Relaxed point defects in Mg2AgGaSe4 (Pmn21)

Each is one defect in a periodic cell, named by the atoms that it adds and removes. Nearby atoms may have rearranged, and its site needn't be the most stable one. Unless it was free, the lattice is the bulk crystal's, which may come from another functional.

Ag in place of one Ga atom (Ag7Ga5Mg12Se24, charge -1, atomic moments summing to 0.7 μB), relaxed in r2SCAN+rVV10:
48
Lattice="0 7.0758 -6.8007 8.4231 0 -6.8007 -8.4231 -7.0758 -6.8007" pbc="T T T"
Se -0.019 -1.164 -17.907
Ag 0.019 1.278 -17.047
Se -0.002 -5.742 -14.599
Se -2.188 -2.321 -14.451
Se 2.218 -2.312 -14.46
Se -0.014 1.406 -14.454
Se 6.166 4.736 -14.474
Se -4.178 1.042 -14.387
Se 4.21 1.067 -14.316
Mg -2.12 -4.74 -13.562
Ga -4.163 -1.23 -13.619
Ag 0.015 -1.052 -13.573
Mg -2.118 2.313 -13.526
Mg 2.096 2.318 -13.539
Se -4.183 -1.327 -11.211
Se 4.222 -1.293 -11.206
Se 4.215 5.712 -11.212
Se 2.2 -4.709 -11.114
Se -2.193 -4.738 -11.05
Se -1.95 2.324 -10.967
Se 2.009 2.336 -10.977
Se 6.407 2.316 -11.039
Se 0.03 -1.086 -10.907
Ag -4.33 -5.975 -10.236
Mg -2.081 -2.371 -10.186
Mg 2.143 -2.384 -10.198
Mg -6.359 -2.254 -10.232
Ag -4.179 1.102 -10.155
Ag 4.216 1.122 -10.151
Ga 0.03 1.218 -10.199
Mg 2.096 4.765 -10.191
Mg 6.371 4.765 -10.22
Se 0.006 1.319 -7.785
Se -2.248 -2.332 -7.613
Se 2.227 -2.334 -7.619
Se 2.291 4.723 -7.645
Se 4.22 1.046 -7.53
Ag 0.02 5.895 -6.899
Mg -6.256 -4.754 -6.809
Ga -4.227 -1.234 -6.813
Ga 4.206 -1.249 -6.813
Ag -0.012 -1.147 -6.776
Mg -2.114 2.324 -6.806
Mg 2.129 2.313 -6.791
Se 1.934 2.364 -4.235
Se 0.007 -1.039 -4.126
Mg -2.098 -2.31 -3.423
Ga -0.033 1.265 -3.396

Mg in place of one Se atom (Ag6Ga6Mg13Se23, charge +2), relaxed in r2SCAN+rVV10:
48
Lattice="0 7.0758 -6.8007 8.4231 0 -6.8007 -8.4231 -7.0758 -6.8007" pbc="T T T"
Se -0.162 -0.974 -17.689
Ga 0.348 1.449 -17.203
Se 0.031 1.449 -14.733
Se 0.009 -5.804 -14.543
Se -2.208 -2.282 -14.401
Se 2.121 -2.289 -14.42
Se 6.164 4.738 -14.31
Se 4.166 1.048 -14.219
Se -4.286 1.091 -14.064
Ga -4.238 -1.35 -13.668
Mg -2.034 2.387 -13.655
Mg -2.105 -4.72 -13.565
Ag -0.054 -0.907 -13.624
Mg 2.047 2.321 -13.522
Mg -5.826 1.07 -11.86
Se 4.149 -1.565 -11.222
Se -4.391 -1.215 -11.199
Se -1.9 2.417 -11.068
Se 4.144 5.851 -11.063
Se -1.864 -4.616 -11.036
Se -0.072 -0.975 -10.983
Se 2.066 2.296 -10.962
Se 6.328 2.275 -10.945
Ag -4.053 -5.796 -10.226
Mg -6.547 -2.195 -10.192
Mg -2.152 -2.241 -10.209
Ga 0.035 1.302 -10.177
Mg 2.044 4.731 -10.17
Mg 6.242 4.736 -10.179
Ag 4.186 0.85 -10.147
Mg 2.036 -1.818 -9.935
Ag -3.626 0.975 -9.872
Mg -6.215 -4.712 -8.281
Se -0.02 1.345 -7.765
Se -2.278 -2.281 -7.667
Se 2.175 4.704 -7.586
Se 2.226 -2.31 -7.49
Se 4.238 1.049 -7.503
Ga -4.271 -1.285 -6.826
Ag -0.051 -1.108 -6.76
Mg 2.134 2.265 -6.756
Ga 4.216 -1.209 -6.67
Mg -2.131 2.303 -6.709
Ag -0.006 5.905 -6.666
Se -0.06 -1.093 -4.123
Se 1.922 2.345 -4.098
Mg -2.132 -2.292 -3.252
Ga -0.154 1.156 -3.349

Mg in place of one Se atom (Ag6Ga6Mg13Se23, charge +4), loosely relaxed in r2SCAN+rVV10:
48
Lattice="0 7.0758 -6.8007 8.4231 0 -6.8007 -8.4231 -7.0758 -6.8007" pbc="T T T"
Se -0.136 -0.996 -17.709
Ga -0.09 1.264 -16.869
Ag 0.304 -1.456 -14.898
Se 0.127 -5.69 -14.548
Se -0.029 1.205 -14.386
Se 6.198 4.693 -14.43
Se -2.194 -2.353 -14.291
Se 4.229 1.109 -14.267
Se -3.949 1.047 -14.249
Ga -4.369 -1.351 -13.718
Mg -2.019 -4.86 -13.472
Mg 2.14 2.291 -13.46
Mg -1.956 -0.13 -12.763
Se -4.053 -1.253 -11.29
Se 4.222 -1.355 -11.233
Se 4.271 5.766 -11.102
Se 1.912 -4.822 -11.014
Se -1.951 2.071 -11.047
Se 6.551 2.286 -10.955
Se -1.872 -4.536 -10.938
Se 2.183 2.232 -10.897
Mg -6.388 -2.197 -10.585
Ag -3.998 -5.932 -10.176
Mg 2.165 4.747 -10.181
Mg 6.305 4.661 -10.107
Ag 4.458 0.991 -10.035
Ag -4.39 1.085 -10.048
Mg 2.552 -2.683 -9.942
Ga 0.128 1.814 -9.932
Mg -3.573 -3.174 -9.591
Se -5.754 -2.519 -7.955
Se -2.084 -2.071 -7.827
Se 0.031 1.299 -7.689
Se 2.084 4.696 -7.584
Se 2.267 -2.366 -7.493
Se 4.319 1.009 -7.451
Mg -6.154 -4.808 -6.769
Mg -1.906 -4.301 -6.762
Ga -4.075 -1.171 -6.817
Ag -0.131 6.04 -6.805
Ga 4.282 -1.268 -6.706
Ag 0.11 -1.167 -6.659
Mg 2.226 2.237 -6.726
Mg -2.092 2.329 -6.687
Se 2.15 2.338 -4.169
Se 0.07 -1.062 -4.075
Mg -2.077 -2.204 -3.36
Ga 0.124 1.254 -3.337

Mg in place of one Se atom (Ag6Ga6Mg13Se23, charge -2), relaxed in r2SCAN+rVV10:
48
Lattice="0 7.0758 -6.8007 8.4231 0 -6.8007 -8.4231 -7.0758 -6.8007" pbc="T T T"
Se -0.047 -1.317 -17.84
Ga -0.317 1.783 -16.577
Mg -0.048 -0.556 -15.361
Se 0.004 -5.665 -14.642
Se -2.187 -2.152 -14.584
Se 2.02 -2.161 -14.6
Se 6.294 4.826 -14.476
Se 3.854 1.255 -14.285
Se -4.126 1.188 -14.232
Mg -2.09 -4.564 -13.658
Mg 1.528 2.384 -13.687
Ga -4.179 -1.139 -13.571
Mg -1.685 1.69 -13.342
Ag 0.359 0.005 -12.864
Se 4.244 -1.417 -11.554
Se -4.222 -1.21 -11.164
Se 4.239 5.817 -11.219
Se 1.763 -4.554 -11.101
Se -2.212 -4.414 -11.148
Se 6.311 2.148 -11.089
Se 1.881 2.351 -10.997
Se -2.1 2.293 -10.851
Se -0.082 -1.049 -10.53
Mg -6.333 -2.448 -10.365
Mg 6.273 4.574 -10.372
Ag 4.032 0.861 -10.278
Mg 2.222 -2.219 -10.228
Mg 2.127 4.773 -10.214
Ag -4.043 -5.934 -10.061
Ag -4.552 1.27 -10.116
Ga -0.085 1.302 -10.018
Mg -2.267 -2.258 -9.647
Se -0.775 -3.404 -7.796
Se 2.434 -2.26 -7.648
Se 4.272 1.143 -7.63
Se -0.11 1.39 -7.604
Se 2.32 4.752 -7.631
Ga -3.978 -1.223 -7.474
Mg -2.374 2.377 -6.878
Ag 0.114 6.024 -6.869
Mg -6.325 -4.532 -6.812
Ga 4.338 -1.147 -6.835
Mg 2.135 2.305 -6.793
Ag 0.163 -1.101 -6.749
Se 2.043 2.168 -4.247
Se -0.009 -1.086 -4.102
Mg -2.206 -2.282 -3.471
Ga -0.039 1.238 -3.458

Mg in place of one Se atom (Ag6Ga6Mg13Se23, charge -4), loosely relaxed in r2SCAN+rVV10:
48
Lattice="0 7.0758 -6.8007 8.4231 0 -6.8007 -8.4231 -7.0758 -6.8007" pbc="T T T"
Se 2.17 2.032 -18.098
Se 0.063 -0.975 -17.537
Ga -0.076 1.587 -16.671
Se 0.004 -5.676 -14.598
Se 2.231 -2.285 -14.448
Se -4.024 1.052 -14.39
Se 4.251 1.166 -14.357
Se 6.465 4.823 -14.389
Se -2.114 -2.361 -14.305
Se 0.171 0.929 -13.74
Mg -1.89 2.421 -13.741
Mg 2.154 2.632 -13.718
Ga -4.09 -1.234 -13.567
Ga 4.007 5.095 -13.568
Ag -0.187 -1.412 -12.202
Se -2.268 -5.108 -11.403
Se 4.087 -1.312 -11.297
Se -4.04 -1.27 -11.159
Se -1.972 2.658 -11.21
Se 2.11 2.689 -11.167
Ga 0.123 1.201 -11.13
Se 4.32 5.737 -11.037
Mg 1.79 -2.624 -10.864
Se 6.364 2.36 -10.92
Mg -1.933 -2.779 -10.731
Ag -4.393 -5.972 -10.188
Mg -6.259 -2.208 -10.221
Ag 3.998 1.131 -10.189
Ag -3.968 1.276 -10.196
Mg 6.433 4.833 -10.071
Mg 2.219 4.905 -10.009
Mg -0.185 -0.652 -9.319
Se 1.466 -2.382 -8.333
Se -2.161 -2.219 -7.948
Se 4.03 0.695 -7.613
Se -0.052 1.344 -7.639
Se 2.306 4.737 -7.463
Mg 6.039 2.157 -7.075
Mg -6.159 -4.755 -6.96
Ga -4.174 -1.202 -6.93
Mg 2.168 2.188 -6.811
Mg -2.086 2.446 -6.716
Ag -0.003 -1.055 -6.495
Ag 0.131 6.074 -6.545
Se 1.948 2.42 -4.238
Se 0.024 -1.006 -3.958
Ga -0.023 1.336 -3.384
Mg -2.194 -2.186 -3.301

Mg in place of one Se atom (Ag6Ga6Mg13Se23, charge +3, atomic moments summing to 0.5 μB), relaxed in r2SCAN+rVV10:
48
Lattice="0 7.0758 -6.8007 8.4231 0 -6.8007 -8.4231 -7.0758 -6.8007" pbc="T T T"
Se -0.009 -0.897 -17.841
Ga 0.031 1.51 -17.068
Se -0.013 1.446 -14.656
Se -2.047 -2.321 -14.481
Se 0.116 -5.841 -14.44
Se 2.139 -2.212 -14.392
Se 6.002 4.632 -14.355
Se 4.181 1.086 -14.282
Se -4.253 1.047 -14.084
Ga -4.043 -1.379 -13.726
Mg -2.066 -4.736 -13.555
Mg -2.078 2.446 -13.579
Mg 2.086 2.358 -13.552
Ag -0.01 -0.897 -13.515
Mg -6.464 0.107 -12.664
Se -4.379 -1.205 -11.286
Se 4.165 -1.523 -11.214
Se -2.06 -4.576 -11.008
Se 2.088 2.295 -10.981
Se -1.908 2.447 -11.032
Se 4.229 5.855 -11.042
Se -0.071 -0.942 -10.917
Se 6.407 2.249 -10.891
Mg 6.348 4.729 -10.267
Mg -2.174 -2.161 -10.15
Ga 0.025 1.36 -10.176
Mg 2.116 4.718 -10.182
Mg -6.445 -2.161 -10.119
Ag 4.198 0.876 -10.124
Ag -4.127 -5.874 -10
Ag -3.673 0.927 -9.964
Mg 2.107 -1.493 -9.825
Mg -6.138 -4.619 -8.199
Se 0.041 1.425 -7.755
Se -2.271 -2.237 -7.624
Se 2.252 4.77 -7.562
Se 4.261 1.07 -7.488
Se 2.168 -2.249 -7.441
Ag -0.219 5.685 -6.879
Ga -4.25 -1.202 -6.794
Ag -0.084 -1.008 -6.719
Mg -2.11 2.226 -6.67
Mg 2.175 2.304 -6.699
Ga 4.166 -1.181 -6.64
Se 0.002 -1.096 -4.075
Se 1.952 2.385 -4.043
Mg -2.123 -2.262 -3.279
Ga -0.051 1.143 -3.325

Mg in place of one Se atom (Ag6Ga6Mg13Se23, charge +1, atomic moments summing to 0.5 μB), loosely relaxed in r2SCAN+rVV10:
48
Lattice="0 7.0758 -6.8007 8.4231 0 -6.8007 -8.4231 -7.0758 -6.8007" pbc="T T T"
Se -0.15 -0.952 -17.72
Ga 0.224 1.503 -17.248
Se 0.034 1.373 -14.732
Se -0.045 -5.801 -14.554
Se -2.256 -2.253 -14.367
Se 2.137 -2.301 -14.391
Se 6.14 4.711 -14.419
Se 4.164 1.035 -14.158
Se -4.307 1.117 -14.091
Mg -2.02 2.351 -13.676
Ga -4.276 -1.295 -13.559
Mg -2.144 -4.697 -13.534
Ag -0.056 -0.947 -13.494
Mg 2.03 2.322 -13.511
Mg -5.703 1.588 -11.74
Se 4.178 -1.419 -11.179
Se -4.363 -1.06 -11.131
Se -1.776 2.282 -11.097
Se 4.134 5.795 -11.137
Se -2.037 -4.606 -10.997
Se 2.083 2.31 -10.951
Se 6.365 2.361 -10.989
Se 0.111 -1.164 -10.881
Ag -4.165 -5.891 -10.174
Mg 2.182 -2.653 -10.167
Mg -2.153 -2.179 -10.231
Mg -6.498 -2.115 -10.181
Ga 0.155 1.145 -10.157
Ag 4.251 0.999 -10.13
Mg 2.042 4.735 -10.14
Mg 6.255 4.803 -10.147
Ag -3.829 1.402 -9.83
Mg -6.261 -4.718 -8.289
Se -0.002 1.314 -7.752
Se -2.264 -2.302 -7.668
Se 2.206 -2.356 -7.601
Se 2.174 4.718 -7.554
Se 4.229 1.038 -7.487
Ga -4.236 -1.306 -6.779
Ga 4.18 -1.261 -6.762
Ag -0.021 -1.154 -6.771
Mg -2.127 2.304 -6.756
Mg 2.134 2.27 -6.752
Ag -0.083 5.868 -6.709
Se -0.045 -1.076 -4.126
Se 1.896 2.395 -4.098
Mg -2.118 -2.396 -3.382
Ga -0.177 1.183 -3.363

Mg in place of one Se atom (Ag6Ga6Mg13Se23, charge -1, atomic moments summing to 0.6 μB), relaxed in r2SCAN+rVV10:
48
Lattice="0 7.0758 -6.8007 8.4231 0 -6.8007 -8.4231 -7.0758 -6.8007" pbc="T T T"
Se -0.078 -1.189 -17.82
Ga -0.262 1.854 -16.566
Mg -0.08 -0.649 -15.336
Se -0.006 -5.691 -14.637
Se -2.196 -2.17 -14.559
Se 2.001 -2.17 -14.569
Se 6.298 4.821 -14.468
Se 3.874 1.228 -14.29
Se -4.156 1.188 -14.217
Mg 1.65 2.489 -13.699
Mg -2.08 -4.587 -13.629
Ga -4.198 -1.148 -13.577
Mg -1.729 1.695 -13.358
Ag 0.452 0.031 -12.907
Se 4.234 -1.428 -11.562
Se -4.233 -1.25 -11.17
Se 4.226 5.823 -11.218
Se -2.181 -4.475 -11.08
Se 6.318 2.167 -11.077
Se 1.776 -4.57 -11.031
Se 1.871 2.319 -11.031
Se -2.101 2.298 -10.881
Se -0.115 -1.036 -10.613
Mg -6.377 -2.413 -10.358
Mg 6.265 4.595 -10.364
Ag 4.048 0.857 -10.282
Mg 2.2 -2.175 -10.235
Mg 2.112 4.759 -10.237
Ag -4.514 1.219 -10.114
Ag -4.106 -5.937 -10.047
Ga -0.103 1.303 -10.022
Mg -2.285 -2.246 -9.637
Se -0.691 -3.471 -7.85
Se 2.457 -2.201 -7.669
Se 2.314 4.739 -7.65
Se 4.278 1.165 -7.629
Se -0.119 1.379 -7.622
Ga -3.977 -1.25 -7.444
Mg -2.37 2.378 -6.858
Ag 0.121 5.996 -6.879
Mg -6.367 -4.56 -6.792
Ag 0.18 -1.103 -6.768
Ga 4.369 -1.112 -6.826
Mg 2.125 2.299 -6.794
Se 2.016 2.205 -4.244
Se -0.024 -1.097 -4.131
Mg -2.215 -2.278 -3.46
Ga -0.043 1.225 -3.46

Mg in place of one Se atom (Ag6Ga6Mg13Se23, charge -3, atomic moments summing to 0.6 μB), loosely relaxed in r2SCAN+rVV10:
48
Lattice="0 7.0758 -6.8007 8.4231 0 -6.8007 -8.4231 -7.0758 -6.8007" pbc="T T T"
Se 2.115 2.037 -18.083
Se 0.058 -1.16 -17.625
Ga 0.118 1.203 -16.74
Se 0.006 -5.713 -14.599
Se 2.177 -2.268 -14.396
Se 4.23 1.2 -14.373
Se 6.386 4.802 -14.407
Se -4.047 1.054 -14.35
Se -2.1 -2.388 -14.201
Se 0.12 1.061 -14.025
Mg -1.975 2.505 -13.731
Mg 2.19 2.737 -13.736
Mg -2.268 -4.949 -13.625
Ga -4.111 -1.243 -13.557
Ga 3.98 5.156 -13.522
Ag -0.277 -1.231 -12.148
Se 4.028 -1.278 -11.291
Ga 0.076 1.291 -11.276
Se 2.15 2.633 -11.176
Se -2.019 2.696 -11.205
Se -2.029 -5.112 -11.089
Se -4.091 -1.276 -11.145
Se 6.392 2.309 -10.97
Se 4.377 5.728 -10.994
Mg 1.735 -2.577 -10.947
Mg -1.964 -2.685 -10.658
Ag -4.357 -5.981 -10.168
Mg -6.235 -2.297 -10.164
Ag -4 1.279 -10.203
Ag 4.082 1.139 -10.081
Mg 2.235 4.877 -10.05
Mg 6.414 4.718 -9.983
Mg -0.209 -0.621 -9.366
Se 1.328 -2.433 -8.438
Se -2.203 -2.142 -7.913
Se -0.005 1.391 -7.793
Se 4.125 0.755 -7.491
Se 2.31 4.728 -7.495
Mg -6.19 -4.765 -6.974
Ga -4.22 -1.151 -6.915
Mg 2.183 2.203 -6.825
Mg -2.057 2.412 -6.773
Ag 0.103 6.005 -6.654
Ag 0.089 -0.967 -6.54
Se 1.972 2.366 -4.239
Se 0.032 -1.037 -4
Ga -0.015 1.29 -3.394
Mg -2.235 -2.129 -3.319

Mg in place of one Ag atom (Ag5Ga6Mg13Se24, charge +1), relaxed in r2SCAN+rVV10:
48
Lattice="0 7.0758 -6.8007 8.4231 0 -6.8007 -8.4231 -7.0758 -6.8007" pbc="T T T"
Se 0.003 -1.061 -17.736
Ga -0.011 1.234 -17.013
Se -0.01 -5.777 -14.644
Se -0.005 1.323 -14.602
Se 6.17 4.759 -14.453
Se -2.227 -2.327 -14.426
Se 2.258 -2.342 -14.423
Se 4.227 1.053 -14.354
Se -4.204 1.054 -14.338
Mg -2.105 -4.757 -13.605
Ga -4.21 -1.241 -13.611
Ag 0.015 -1.142 -13.587
Mg -2.115 2.287 -13.576
Mg 2.116 2.281 -13.592
Se -4.208 -1.34 -11.206
Se 4.222 -1.322 -11.194
Se 4.209 5.739 -11.201
Se -1.994 -4.772 -11.034
Se 1.968 -4.75 -11.044
Se -1.989 2.314 -11.004
Se 1.964 2.332 -11.026
Se 6.418 2.33 -11.032
Se 0.004 -1.07 -10.92
Ag -4.229 -5.958 -10.174
Mg -6.328 -2.312 -10.191
Mg -2.1 -2.348 -10.226
Mg 2.102 -2.34 -10.22
Ag -4.253 1.111 -10.204
Ag 4.184 1.132 -10.181
Ga -0.007 1.223 -10.219
Mg 2.093 4.757 -10.201
Mg 6.334 4.763 -10.186
Se -0.002 1.273 -7.763
Se -2.171 -2.309 -7.611
Se 2.181 -2.313 -7.611
Se 2.213 4.763 -7.644
Se 4.21 1.061 -7.544
Mg -6.316 -4.781 -6.809
Ga -4.216 -1.226 -6.79
Ga 4.216 -1.211 -6.788
Mg 0.004 -1.124 -6.849
Mg -2.137 2.353 -6.785
Mg 2.141 2.358 -6.791
Ag -0.02 5.94 -6.766
Se -0.003 -1.043 -4.254
Se 1.989 2.336 -4.238
Mg -2.092 -2.324 -3.409
Ga -0.007 1.281 -3.44

Ga in place of one Se atom (Ag6Ga7Mg12Se23, charge +1), loosely relaxed in r2SCAN+rVV10:
48
Lattice="0 7.0758 -6.8007 8.4231 0 -6.8007 -8.4231 -7.0758 -6.8007" pbc="T T T"
Ga 2.583 2.222 -17.761
Se -0.106 -1.007 -17.749
Ga 0.153 1.449 -17.284
Se 0.024 1.408 -14.747
Se -0.074 -5.855 -14.574
Se -2.234 -2.304 -14.407
Se 2.111 -2.313 -14.43
Se 6.156 4.7 -14.388
Se 4.194 1.023 -14.304
Se -4.225 1.062 -14.165
Mg -2.043 2.328 -13.685
Mg -2.167 -4.734 -13.604
Ga -4.239 -1.286 -13.593
Ag -0.077 -0.93 -13.626
Mg 2.062 2.255 -13.577
Se 4.158 -1.57 -11.271
Se -4.267 -1.3 -11.178
Se -2.084 -4.736 -11.07
Se -1.861 2.395 -11.107
Se 4.17 5.746 -11.111
Se -0.03 -1.039 -10.966
Se 2.082 2.228 -10.991
Se 6.348 2.284 -11.005
Mg -2.128 -2.348 -10.227
Mg -6.455 -2.175 -10.22
Ag 4.259 0.84 -10.177
Ga 0.004 1.265 -10.221
Mg 2.073 4.67 -10.155
Mg 6.312 4.749 -10.172
Ag -3.823 1.037 -10.055
Ag -4.134 -5.993 -10.031
Mg 2.178 -1.232 -9.789
Mg -6.244 -4.791 -8.14
Se 0.017 1.316 -7.792
Se -2.255 -2.32 -7.663
Se 2.235 -2.367 -7.562
Se 2.22 4.679 -7.589
Se 4.174 0.99 -7.536
Ga -4.266 -1.3 -6.883
Ag -0.029 -1.151 -6.774
Mg -2.119 2.274 -6.773
Ga 4.212 -1.282 -6.695
Mg 2.123 2.282 -6.691
Ag -0.009 5.81 -6.722
Se -0.017 -1.113 -4.139
Se 1.92 2.325 -4.061
Ga -0.154 1.149 -3.37
Mg -2.112 -2.323 -3.335

Ga in place of one Se atom (Ag6Ga7Mg12Se23, charge +3), relaxed in r2SCAN+rVV10:
48
Lattice="0 7.0758 -6.8007 8.4231 0 -6.8007 -8.4231 -7.0758 -6.8007" pbc="T T T"
Se -0.107 -1.075 -17.83
Ga -0.594 0.97 -16.823
Se -0.03 -5.923 -14.645
Se -0.062 1.239 -14.563
Se 6.223 4.594 -14.496
Se -2.253 -2.442 -14.429
Se 2.112 -2.348 -14.391
Se -4.096 0.928 -14.438
Se 4.195 0.969 -14.296
Mg -2.154 -4.892 -13.746
Ga -4.215 -1.321 -13.61
Mg 2.098 2.211 -13.592
Mg -2.165 2.315 -13.587
Ag -0.13 -1.211 -13.468
Se -1.953 -4.614 -11.165
Se -4.248 -1.237 -11.196
Se 4.19 5.662 -11.213
Se 4.036 -1.441 -11.127
Se 6.524 2.273 -11.142
Se 1.969 2.227 -11.033
Se -2.101 2.412 -11.028
Se 0.058 -1.053 -10.866
Ag -4.039 -6.018 -10.295
Ga 2.891 -3.709 -10.294
Ag 4.375 1.146 -10.279
Ga -0.167 1.274 -10.318
Mg -6.377 -2.162 -10.157
Mg -2.122 -2.211 -10.154
Mg 6.283 4.642 -10.187
Ag -4.234 1.144 -10.117
Mg 2.092 4.666 -10.144
Mg 2.116 -0.361 -9.381
Mg -6.187 -4.839 -7.992
Se 0.149 1.196 -7.873
Se 2.307 -2.486 -7.838
Se -2.295 -2.357 -7.606
Se 4.114 0.849 -7.611
Se 2.246 4.633 -7.588
Ag 0.025 -1.289 -6.879
Mg -2.041 2.156 -6.896
Ag -0.004 5.771 -6.872
Ga 4.275 -1.46 -6.79
Ga -4.302 -1.338 -6.794
Mg 2.168 2.278 -6.641
Se 0.079 -1.117 -4.256
Se 2.033 2.358 -4.044
Mg -2.066 -2.192 -3.433
Ga -0.005 1.13 -3.437

Ga in place of one Se atom (Ag6Ga7Mg12Se23, charge +5), loosely relaxed in r2SCAN+rVV10:
48
Lattice="0 7.0758 -6.8007 8.4231 0 -6.8007 -8.4231 -7.0758 -6.8007" pbc="T T T"
Se -0.151 -1.165 -17.852
Ga -0.714 0.894 -16.909
Ga 4.175 3.755 -16.124
Se -0.161 1.207 -14.653
Se 6.068 4.539 -14.667
Se -2.3 -2.418 -14.359
Se -4.279 0.919 -14.369
Se 2.006 -2.354 -14.337
Se 4.128 0.909 -14.224
Mg -2.26 -4.884 -13.765
Mg -2.272 2.223 -13.694
Mg 1.951 2.081 -13.573
Ga -4.256 -1.308 -13.518
Ag -0.195 -1.158 -13.431
Se -2.041 -4.645 -11.204
Se 4.101 -1.508 -11.074
Se -4.232 -1.101 -11.088
Se 6.455 2.207 -11.115
Se -2.07 2.55 -11.111
Se 4.262 5.685 -11.133
Se 1.935 2.233 -11.035
Se -6.39 -4.649 -10.767
Se 0.016 -1.027 -10.844
Ag 4.276 1.118 -10.259
Ga -0.197 1.283 -10.314
Ag -4.065 -5.996 -10.191
Mg -2.134 -2.266 -10.186
Mg -6.373 -2.103 -10.102
Mg 2.197 4.627 -10.064
Mg 6.295 4.57 -10.102
Ag -3.94 1.252 -9.954
Mg 2.037 -0.419 -9.346
Mg -6.378 -4.859 -7.87
Se 8.226 1.058 -7.888
Se 0.095 1.235 -7.877
Se 2.346 -2.587 -7.805
Se -2.316 -2.425 -7.63
Se 4.008 0.821 -7.6
Se 2.254 4.562 -7.517
Ag -0.134 -1.191 -6.917
Ag 0.068 5.778 -6.852
Ga -4.345 -1.494 -6.842
Mg -2.073 2.094 -6.832
Ga 4.222 -1.393 -6.668
Mg 2.108 2.239 -6.537
Se 0.344 -1.044 -4.365
Mg -1.838 -1.941 -3.645
Ga 0.02 1.169 -3.466

Ga in place of one Se atom (Ag6Ga7Mg12Se23, charge -1), relaxed in r2SCAN+rVV10:
48
Lattice="0 7.0758 -6.8007 8.4231 0 -6.8007 -8.4231 -7.0758 -6.8007" pbc="T T T"
Se -0.022 -1.053 -17.836
Ga -0.016 1.247 -16.884
Se -0.001 -5.696 -14.661
Se -2.382 -2.354 -14.5
Ga 0.46 1.204 -14.519
Se 6.179 4.743 -14.478
Se 2.093 -2.012 -14.437
Se -4.341 1.07 -14.384
Mg -2.118 -4.749 -13.63
Ga -4.333 -1.213 -13.632
Mg -2.09 1.908 -13.492
Mg 2.533 2.224 -13.473
Ag -0.848 -0.546 -13.323
Se 1.947 -4.723 -11.223
Se -4.209 -1.283 -11.217
Se 4.223 -1.346 -11.233
Se 4.195 5.738 -11.225
Se -1.986 -4.748 -11.118
Se 6.453 2.354 -11.059
Se -1.948 2.321 -10.923
Se 2.042 2.346 -10.932
Se -0.007 -1.1 -10.849
Ag -4.153 -5.95 -10.219
Mg -2.131 -2.391 -10.186
Mg 2.127 -2.419 -10.219
Mg -6.361 -2.232 -10.214
Ag 4.26 1.09 -10.208
Ag -4.339 1.227 -10.224
Ga 0.044 1.211 -10.165
Mg 2.08 4.778 -10.179
Mg 6.347 4.8 -10.245
Se 0.141 1.197 -7.745
Se -2.263 -2.658 -7.62
Se 2.27 -2.442 -7.628
Se -3.86 0.956 -7.603
Se 4.247 1.026 -7.566
Se 2.131 4.733 -7.619
Mg -6.351 -4.518 -6.935
Ga -4.154 -1.319 -6.852
Ag -0.087 -1.334 -6.864
Ga 4.194 -1.258 -6.83
Mg -1.904 2.343 -6.816
Mg 2.195 2.318 -6.774
Ag -0.078 6.003 -6.844
Se 0.014 -1.025 -4.192
Se 2.02 2.378 -4.211
Mg -2.071 -2.301 -3.435
Ga 0.015 1.277 -3.45

Ga in place of one Se atom (Ag6Ga7Mg12Se23, charge -3), loosely relaxed in r2SCAN+rVV10:
48
Lattice="0 7.0758 -6.8007 8.4231 0 -6.8007 -8.4231 -7.0758 -6.8007" pbc="T T T"
Se 0.041 -1.067 -17.894
Ga 0.146 1.243 -17
Se 0.011 -5.708 -14.678
Ga -0.154 1.801 -14.728
Se 2.093 -2.207 -14.49
Se -1.991 -1.975 -14.484
Se -4.259 1.028 -14.471
Se 6.212 4.736 -14.478
Se 4.334 1.081 -14.282
Mg -2.008 -4.436 -13.754
Ga -4.127 -1.223 -13.642
Ag 0.235 -0.311 -13.377
Mg -2.241 2.149 -13.383
Mg 2.098 1.661 -13.231
Se 4.172 5.666 -11.393
Se 2.092 -4.731 -11.284
Se -1.872 -4.739 -11.248
Se -4.111 -1.343 -11.21
Se 4.142 -1.33 -11.135
Se 6.473 2.399 -11.036
Se 0.017 -1.127 -10.8
Se -1.976 2.272 -10.828
Se 1.995 2.332 -10.776
Ag -4.007 -6.059 -10.37
Mg -6.315 -2.264 -10.257
Mg 6.306 4.907 -10.282
Mg 2.155 4.835 -10.189
Mg -2.061 -2.501 -10.089
Ag -4.333 1.101 -10.123
Ag 4.297 1.107 -10.065
Mg 2.097 -2.496 -10.008
Ga 0.03 1.162 -10.045
Se 1.424 -3.295 -7.69
Se 0.098 1.165 -7.624
Se 2.289 4.777 -7.619
Se -2.459 -2.523 -7.544
Se 4.394 1.298 -7.479
Ga 3.781 -1.301 -7.299
Mg -6.272 -4.657 -6.996
Ag -0.026 5.943 -6.922
Ag -0.133 -1.372 -6.803
Ga -4.292 -1.23 -6.792
Mg 2.242 2.346 -6.825
Mg -1.995 2.39 -6.811
Se 2.076 2.347 -4.237
Se 0.009 -1.025 -4.15
Ga 0.04 1.304 -3.47
Mg -2.087 -2.307 -3.378
